Relaxed surfaces of Mn6TeO12 (R-3)

Miller indices refer to the conventional cell with roughly a = 8.9 Å, c = 8.9 Å. A slab's termination, or an adsorbate's site, needn't be the most stable one. Unless it was free, the lattice is the bulk crystal's, which may come from another functional.

A (0001) slab (24 Mn, 48 O and 4 Te atoms), relaxed in r2SCAN:
76
Lattice="8.6454 0 0 4.3227 7.4871 0 0 0 25.6012" pbc="T T F"
O 9.319 1.465 7.146
O 5.255 6.171 7.146
O 11.363 7.338 7.146
O 7.684 3.595 7.856
O 10.335 4.857 7.856
O 7.917 6.522 7.856
Mn 9.516 3.127 7.991
Mn 6.595 5.169 7.991
Mn 9.825 6.678 7.991
Te 0 0 8.124
O 5.048 1.014 8.383
O 2.676 2.609 8.383
O 5.244 3.865 8.383
Mn 3.201 0.767 8.537
Mn 6.38 2.388 8.537
Mn 3.387 4.331 8.537
O 1.568 0.108 9.309
O 7.768 1.304 9.309
O 3.632 6.075 9.309
O 9.463 3.58 10.225
O 7.014 4.989 10.225
O 9.459 6.405 10.225
O 3.4 1.08 10.82
O 6.01 2.404 10.82
O 3.558 4.003 10.82
Mn 5.194 0.609 11.249
Mn 2.254 2.685 11.249
Mn 5.521 4.193 11.249
Te 8.645 4.991 11.247
Mn 7.803 1.865 11.306
Mn 11.774 5.825 11.306
Mn 6.359 7.284 11.306
O 6.953 0.1 11.689
O 0.933 1.416 11.689
O 5.082 5.971 11.689
O 7.845 3.601 12.333
O 10.25 4.994 12.333
O 7.841 6.38 12.333
O 5.126 1.107 13.269
O 2.719 2.494 13.269
O 5.124 3.886 13.269
O 7.885 1.516 13.913
O 12.036 6.071 13.913
O 6.015 7.388 13.913
Mn 6.609 0.203 14.295
Mn 1.194 1.662 14.295
Mn 5.165 5.622 14.295
Te 4.323 2.496 14.354
Mn 7.447 3.294 14.353
Mn 10.715 4.802 14.353
Mn 7.774 6.878 14.353
O 9.41 3.484 14.781
O 6.958 5.083 14.781
O 9.568 6.407 14.781
O 3.509 1.082 15.377
O 5.954 2.497 15.377
O 3.506 3.907 15.377
O 9.336 1.412 16.292
O 5.2 6.183 16.292
O 11.4 7.379 16.292
Mn 9.581 3.156 17.064
Mn 6.588 5.099 17.064
Mn 9.767 6.72 17.064
O 7.725 3.622 17.219
O 10.292 4.879 17.219
O 7.92 6.473 17.219
Te 0 0 17.478
Mn 3.143 0.809 17.61
Mn 6.373 2.318 17.61
Mn 3.452 4.361 17.61
O 5.051 0.965 17.745
O 2.633 2.63 17.745
O 5.284 3.892 17.745
O 1.605 0.15 18.456
O 7.713 1.316 18.456
O 3.65 6.022 18.456
